Crystal record: KPbTa2O6 (Fm-3m)

This crystal was derived from KBaTa2O6 (Fm-3m; itself a constructed crystal) by replacing Ba by Pb.

We optimised the atoms and lattice with plane-wave r2SCAN in VASP, keeping the symmetry. For comparison we relaxed it with PBEsol (VASP), the machine-learned potential MACE-MPA-0 and LDA (Quantum ESPRESSO).

Computing times, on virtual CPUs of a shared Intel Xeon server
Method | k-points | One run
r2SCAN (VASP) | 7×7×7 | not given
PBEsol (VASP) | 7×7×7 | not given
LDA (Quantum ESPRESSO) | 7×7×7 | 92 s on 4 CPUs
MS2 (VASP) | 7×7×7 | not given
HSE06 (VASP) | 6×6×6 | not given
MACE-MPA-0 | n/a | under 1 s on 1 CPU
One run is the wall time to compute the 10-atom cell from scratch, at fixed geometry with those k-points, plus any analysis of its bands, orbitals and charges, which differs between methods. HSE06 (VASP) takes its exact exchange from every second k-point along each axis.

The density of states is a broadened average over interpolated bands, and can be 20% or more from the value at the Fermi level itself.

Formation energy (eV/atom): r2SCAN gives −2.631, PBEsol gives −2.475
Volume per atom (Å³): r2SCAN gives 13.05, PBEsol gives 12.94, MACE-MPA-0 gives 13.42, LDA gives 12.62
Bulk modulus (GPa): r2SCAN gives 209, PBEsol gives 206, MACE-MPA-0 gives 168
Density of states at E_F (states/eV per atom): r2SCAN gives 0.24, PBEsol gives 0.25, LDA gives 0.24
Shear modulus (GPa): r2SCAN gives 94, PBEsol gives 90, MACE-MPA-0 gives 81
Debye temperature from elasticity (K): r2SCAN gives 459, PBEsol gives 447, MACE-MPA-0 gives 425
Highest phonon at Γ (cm⁻¹): PBEsol gives 839, MACE-MPA-0 gives 696

It has no band gap in r2SCAN, and the states at the Fermi level are mainly Ta d. It has none in HSE06 either.

At 0 K, PBEsol finds no imaginary vibration at the zone centre.

{"space_group": "Fm-3m (No. 225)", "abc_angstrom": [8.051, 8.051, 8.051], "angles": [90, 90, 90], "sites": [["O", "24d", 0, 0.25, 0.25], ["K", "4a", 0, 0, 0], ["Pb", "4b", 0, 0, 0.5], ["Ta", "8c", 0.25, 0.25, 0.25]]}